Relaxed point defects in Al2O3 (R-3c)

Each is one defect in a periodic cell, named by the atoms that it adds and removes. Nearby atoms may have rearranged, and its site needn't be the most stable one. Unless it was free, the lattice is the bulk crystal's, which may come from another functional.

One interstitial Li atom (Al32LiO48), relaxed in r2SCAN with the lattice free:
81
Lattice="4.7778 8.2755 0.0001 4.7778 -8.2755 -0.0001 0 5.5169 -8.742" pbc="T T T"
Al 4.785 0.006 -8.487
Al 2.405 4.11 -8.487
Al 7.149 4.119 -8.487
Al 4.78 8.262 -8.502
O 3.127 -0.136 -7.66
O 5.514 1.484 -7.65
O 3.32 2.74 -7.65
O 8.101 2.754 -7.66
O 5.505 4.011 -7.65
O 3.111 5.617 -7.66
O 5.718 6.875 -7.659
O 3.11 8.143 -7.659
O 5.511 9.768 -7.659
O 5.662 -1.432 -7.64
O 0.721 4.069 -7.64
O 7.955 5.598 -7.64
Al 2.395 1.366 -6.81
Al 7.167 1.369 -6.81
Al 4.777 5.5 -6.81
Al 4.779 -2.772 -6.577
Al 4.78 2.745 -6.306
Al 2.389 6.883 -6.32
Al 7.169 6.882 -6.32
Al 4.78 11.022 -6.32
O 6.428 0.094 -5.475
O 3.853 1.364 -5.466
O 1.66 2.643 -5.475
O 6.439 2.633 -5.466
O 4.047 4.239 -5.466
O 6.251 5.498 -5.475
O 4.05 6.762 -5.495
O 6.443 8.381 -5.495
O 3.845 9.644 -5.495
O 4.031 -1.507 -5.416
O 8.836 4.223 -5.416
O 1.472 5.519 -5.416
Al 4.78 8.262 -4.724
Al 4.78 -0.004 -4.604
Al 2.398 4.12 -4.604
Al 7.161 4.12 -4.604
Al 2.398 1.37 -4.142
Al 7.161 1.37 -4.142
Al 4.779 5.495 -4.142
Al 4.78 -2.772 -4.022
O 5.714 -4.153 -3.251
O 3.116 -2.891 -3.251
O 5.509 -1.272 -3.251
O 3.308 -0.008 -3.27
O 8.087 -0.029 -3.33
O 0.723 1.267 -3.33
O 5.512 1.252 -3.28
O 7.899 2.847 -3.27
O 3.12 2.857 -3.28
O 5.707 4.126 -3.28
O 3.131 5.396 -3.27
O 5.528 6.997 -3.33
Al 4.779 -5.532 -2.426
Al 2.39 -1.392 -2.426
Al 7.169 -1.392 -2.426
Al 4.78 2.745 -2.44
Al 4.78 8.262 -2.169
Al 4.782 -0.01 -1.936
Al 2.392 4.121 -1.936
Al 7.165 4.125 -1.936
O 4.048 -4.279 -1.087
O 6.45 -2.652 -1.087
O 3.841 -1.385 -1.087
O 1.603 -0.108 -1.106
O 6.448 -0.127 -1.086
O 8.838 1.42 -1.106
O 4.054 1.479 -1.096
O 1.458 2.736 -1.086
O 6.239 2.75 -1.096
O 4.046 4.007 -1.096
O 6.432 5.626 -1.086
O 3.897 6.922 -1.106
Al 2.41 1.371 -0.259
Al 7.154 1.38 -0.259
Al 4.775 5.484 -0.258
Al 4.78 -2.772 -0.243
Li 4.78 8.263 -0.003

One interstitial F atom (Al32FO48, net moment 1 μB), relaxed in r2SCAN with the lattice free:
81
Lattice="-4.7567 -8.2877 0.0246 -9.5679 0.0314 -0.0164 4.7782 -2.7492 -8.664" pbc="T T T"
Al -2.404 -4.129 -8.452
Al -4.784 -8.262 -8.443
Al 0.018 -8.283 -8.412
Al 2.377 -4.13 -8.397
O 0.657 -4.237 -7.65
O 3.157 -2.581 -7.671
O -8.633 -9.647 -7.584
O -3.849 -9.641 -7.636
O -6.441 -8.379 -7.597
O -1.65 -8.358 -7.594
O -4.048 -6.772 -7.596
O 0.74 -6.79 -7.573
O -6.255 -5.5 -7.574
O -1.473 -5.509 -7.597
O -4.056 -4.242 -7.605
O -1.692 -2.629 -7.614
Al -4.792 -2.757 -6.761
Al -0.062 -2.709 -6.79
Al -7.171 -6.905 -6.73
Al -2.38 -6.866 -6.75
Al -7.194 -9.659 -6.261
Al -2.348 -9.573 -6.316
Al -4.744 -5.544 -6.257
Al 0.029 -5.535 -6.244
F 2.145 -3.754 -5.999
O -10.305 -9.8 -5.433
O -5.592 -9.725 -5.392
O -7.92 -8.223 -5.406
O -3.115 -8.12 -5.433
O -5.697 -6.919 -5.414
O -0.91 -6.922 -5.414
O -3.079 -5.631 -5.429
O -0.692 -4.008 -5.421
O -3.304 -2.755 -5.429
O 1.195 -2.285 -5.386
O -7.926 -5.8 -5.343
O -5.334 -4.111 -5.324
Al -9.577 -8.3 -4.583
Al -4.773 -8.283 -4.569
Al -2.382 -4.143 -4.586
Al -7.027 -4.352 -4.49
Al -7.189 -7.002 -4.077
Al -2.372 -6.915 -4.096
Al -4.754 -2.79 -4.096
Al -0.032 -2.775 -4.045
O -11.032 -8.296 -3.276
O -1.636 -5.426 -3.256
O -8.608 -4.145 -3.307
O -6.447 -2.912 -3.29
O -4.07 -1.289 -3.263
O -6.236 -8.31 -3.218
O -8.839 -7.051 -3.23
O -4.028 -7.031 -3.248
O -6.422 -5.491 -3.208
O -3.824 -4.159 -3.222
O -1.664 -2.891 -3.239
O 0.7 -1.273 -3.222
Al -9.555 -5.526 -2.434
Al -4.751 -5.55 -2.395
Al -7.19 -1.385 -2.447
Al -2.413 -1.397 -2.397
Al -9.56 -8.291 -1.924
Al -4.767 -8.307 -1.899
Al -2.384 -4.158 -1.915
Al -7.166 -4.135 -1.903
O -12.675 -8.39 -1.084
O -7.899 -8.41 -1.087
O -10.299 -6.787 -1.099
O -5.488 -6.791 -1.086
O -8.095 -5.516 -1.107
O -3.303 -5.54 -1.071
O -5.506 -4.257 -1.089
O -10.286 -4.242 -1.105
O -3.123 -2.661 -1.079
O -7.919 -2.646 -1.108
O -5.737 -1.388 -1.126
O -0.94 -1.399 -1.076
Al -11.951 -6.896 -0.252
Al -7.162 -6.912 -0.282
Al -4.791 -2.756 -0.253
Al -9.582 -2.744 -0.25

One interstitial C atom (Al32CO48), relaxed in r2SCAN with the lattice free:
81
Lattice="9.5412 0.0049 -0.0109 4.7664 -8.3327 0.0089 -4.7621 -2.7657 -8.6867" pbc="T T T"
Al 2.321 -3.917 -8.49
Al 0.007 -8.306 -8.427
Al 4.76 -8.305 -8.437
Al -2.357 -4.143 -8.444
O 3.003 -6.246 -8.036
O 0.924 -9.716 -7.588
O 5.693 -9.676 -7.597
O 7.879 -8.361 -7.615
O 5.487 -6.785 -7.623
O -1.461 -5.53 -7.601
O 0.694 -4.233 -7.629
O 5.504 -4.246 -7.639
O -1.646 -2.693 -7.588
O 3.134 -2.487 -7.63
O 3.131 -8.585 -7.546
O 0.684 -6.847 -7.544
C 3.267 -5.157 -7.371
Al 7.15 -6.896 -6.771
Al 0.015 -2.755 -6.757
Al 4.764 -2.752 -6.766
Al 2.321 -7.167 -6.665
Al 2.403 -9.797 -6.253
Al 7.167 -9.665 -6.277
Al 0.007 -5.542 -6.277
Al 4.774 -5.521 -6.153
O 1.695 -5.671 -5.456
O 1.492 -2.759 -5.455
O 4.058 -9.851 -5.402
O 8.817 -9.789 -5.424
O 1.658 -8.276 -5.386
O 6.428 -8.185 -5.43
O 3.845 -6.989 -5.4
O 8.62 -6.914 -5.42
O 6.436 -5.645 -5.416
O -0.705 -4.048 -5.419
O 6.253 -2.778 -5.423
O 4.096 -3.963 -5.342
Al 4.79 -8.345 -4.569
Al 9.534 -8.313 -4.581
Al 7.185 -4.154 -4.565
Al 2.411 -4.138 -4.598
Al 2.421 -6.925 -4.057
Al 7.172 -6.917 -4.096
Al 0.028 -2.769 -4.107
Al 4.795 -2.742 -4.081
O 8.092 -8.302 -3.252
O 10.291 -7.025 -3.271
O 3.152 -5.419 -3.261
O 7.901 -5.424 -3.263
O 0.966 -4.153 -3.285
O 7.914 -2.873 -3.266
O 0.758 -1.261 -3.267
O 5.513 -1.232 -3.267
O 3.326 -8.323 -3.231
O 5.519 -7.039 -3.244
O 5.727 -4.145 -3.239
O 3.137 -2.859 -3.246
Al 4.81 -5.532 -2.399
Al 9.564 -5.528 -2.438
Al 2.414 -1.362 -2.423
Al 7.172 -1.383 -2.44
Al 2.425 -4.145 -1.95
Al 4.779 -8.306 -1.915
Al 9.542 -8.295 -1.928
Al 7.169 -4.119 -1.901
O 8.886 -4.273 -1.174
O 6.386 -2.576 -1.158
O 6.433 -8.432 -1.083
O 11.205 -8.351 -1.099
O 4.06 -6.79 -1.086
O 8.817 -6.809 -1.083
O 6.262 -5.523 -1.054
O 11.024 -5.512 -1.11
O 4.064 -4.257 -1.087
O 1.706 -2.645 -1.111
O 3.857 -1.355 -1.094
O 8.638 -1.376 -1.111
Al 4.783 -2.752 -0.255
Al 9.638 -2.774 -0.339
Al 7.159 -6.951 -0.226
Al 11.941 -6.837 -0.246

One interstitial Mg atom (Al32MgO48), relaxed in r2SCAN with the lattice free:
81
Lattice="4.8063 8.3247 0 4.8063 -8.3247 0 0 5.5498 -8.8135" pbc="T T T"
Al 4.803 8.322 -8.573
Al 4.807 0.065 -8.542
Al 2.456 4.123 -8.542
Al 7.146 4.13 -8.542
O 5.669 -1.418 -7.679
O 3.138 -0.13 -7.732
O 5.548 1.521 -7.71
O 3.346 2.754 -7.71
O 8.15 2.782 -7.732
O 5.515 4.043 -7.71
O 0.741 4.118 -7.679
O 7.999 5.618 -7.679
O 3.122 5.666 -7.732
O 5.75 6.927 -7.73
O 3.121 8.2 -7.73
O 5.538 9.84 -7.73
Al 2.405 1.383 -6.869
Al 7.206 1.391 -6.869
Al 4.798 5.544 -6.869
Al 4.803 -2.777 -6.485
Al 2.399 6.937 -6.373
Al 7.205 6.933 -6.373
Al 4.805 11.097 -6.373
Al 4.803 2.773 -6.349
O 4.07 6.806 -5.564
O 6.483 8.446 -5.564
O 3.856 9.715 -5.564
O 6.457 0.109 -5.528
O 3.87 1.383 -5.511
O 1.669 2.672 -5.528
O 6.473 2.66 -5.511
O 4.066 4.275 -5.511
O 6.283 5.537 -5.528
O 4.034 -1.499 -5.425
O 8.887 4.242 -5.425
O 1.488 5.575 -5.425
Al 4.803 8.322 -4.853
Al 4.804 0.014 -4.639
Al 2.414 4.151 -4.639
Al 7.192 4.152 -4.639
Al 2.414 1.393 -4.184
Al 7.192 1.394 -4.184
Al 4.803 5.531 -4.184
Al 4.803 -2.777 -3.969
O 8.118 -0.03 -3.398
O 0.719 1.303 -3.398
O 5.573 7.044 -3.398
O 5.75 -4.17 -3.258
O 3.123 -2.901 -3.258
O 5.536 -1.26 -3.258
O 3.323 0.008 -3.294
O 5.54 1.27 -3.312
O 3.133 2.885 -3.312
O 7.937 2.873 -3.294
O 5.736 4.162 -3.312
O 3.149 5.436 -3.294
Al 4.803 2.773 -2.473
Al 4.801 -5.552 -2.45
Al 2.401 -1.388 -2.45
Al 7.207 -1.392 -2.45
Al 4.803 8.322 -2.337
Al 4.808 0.001 -1.953
Al 2.4 4.154 -1.953
Al 7.201 4.162 -1.953
O 4.068 -4.295 -1.092
O 6.485 -2.655 -1.092
O 3.856 -1.382 -1.092
O 1.607 -0.073 -1.144
O 6.484 -0.121 -1.091
O 8.865 1.428 -1.144
O 4.091 1.502 -1.113
O 1.457 2.764 -1.091
O 6.26 2.791 -1.113
O 4.058 4.025 -1.113
O 6.468 5.675 -1.091
O 3.937 6.963 -1.144
Al 2.46 1.415 -0.28
Al 7.15 1.422 -0.28
Al 4.799 5.48 -0.28
Al 4.803 -2.777 -0.25
Mg 4.803 8.322 -0.004

One interstitial B atom (Al32BO48, net moment 1 μB), relaxed in r2SCAN with the lattice free:
81
Lattice="9.5845 0.049 -0.0088 4.75 -8.3189 0.0573 4.7861 -2.6922 -8.6564" pbc="T T T"
Al 9.558 -8.205 -8.38
Al 14.334 -8.185 -8.367
Al 7.154 -4.057 -8.436
Al 11.951 -4.023 -8.377
O 10.489 -9.616 -7.573
O 12.673 -8.327 -7.553
O 15.065 -6.644 -7.593
O 8.095 -5.426 -7.585
O 12.872 -5.408 -7.551
O 5.491 -4.165 -7.594
O 7.907 -2.565 -7.616
O 12.707 -2.504 -7.579
O 15.255 -9.566 -7.539
O 7.896 -8.269 -7.546
O 10.296 -6.711 -7.543
O 10.287 -4.157 -7.549
Al 4.786 -2.67 -6.752
Al 9.576 -2.628 -6.758
Al 11.955 -6.838 -6.707
Al 7.135 -6.722 -6.727
Al 11.911 -9.64 -6.217
Al 16.886 -9.295 -6.191
Al 9.56 -5.456 -6.208
Al 14.321 -5.411 -6.246
O 15.986 -7.797 -5.461
O 13.558 -9.778 -5.4
O 9 -9.665 -5.442
O 11.25 -8.136 -5.362
O 8.645 -6.83 -5.369
O 13.423 -6.846 -5.4
O 11.227 -5.635 -5.367
O 6.379 -5.503 -5.415
O 8.693 -4.054 -5.377
O 13.594 -3.918 -5.396
O 6.242 -2.711 -5.417
O 10.796 -3.082 -5.263
B 11.303 -1.827 -4.745
Al 14.374 -8.266 -4.644
Al 7.076 -4.103 -4.56
Al 9.593 -8.22 -4.527
Al 12.002 -4.206 -4.482
Al 7.159 -6.861 -4.054
Al 11.977 -6.924 -4.051
Al 4.768 -2.706 -4.093
Al 9.421 -2.966 -4.042
O 10.408 -1.396 -3.492
O 8.094 -8.274 -3.217
O 12.923 -8.307 -3.206
O 5.489 -7.068 -3.197
O 10.313 -7.022 -3.192
O 7.878 -5.399 -3.191
O 12.699 -5.431 -3.208
O 5.684 -4.126 -3.224
O 7.852 -2.864 -3.207
O 5.534 -1.233 -3.232
O 10.476 -4.186 -3.129
O 3.199 -2.987 -3.12
Al 2.458 -1.407 -2.452
Al 4.774 -5.521 -2.379
Al 7.188 -1.343 -2.39
Al 9.546 -5.55 -2.341
Al 9.548 -8.299 -1.874
Al 7.15 -4.136 -1.883
Al 14.298 -8.193 -1.849
Al 11.949 -4.132 -1.842
O 6.397 -8.439 -1.098
O 8.815 -6.798 -1.051
O 6.223 -5.533 -1.061
O 11.229 -2.595 -1.089
O 3.86 -1.362 -1.093
O 8.675 -1.337 -1.127
O 11.211 -8.402 -1.02
O 13.588 -6.744 -1.026
O 11.02 -5.517 -1.017
O 4.046 -4.274 -1.029
O 8.807 -4.239 -1.043
O 6.444 -2.622 -1.049
Al 7.155 -6.92 -0.222
Al 11.925 -6.895 -0.169
Al 4.778 -2.746 -0.224
Al 9.566 -2.719 -0.247
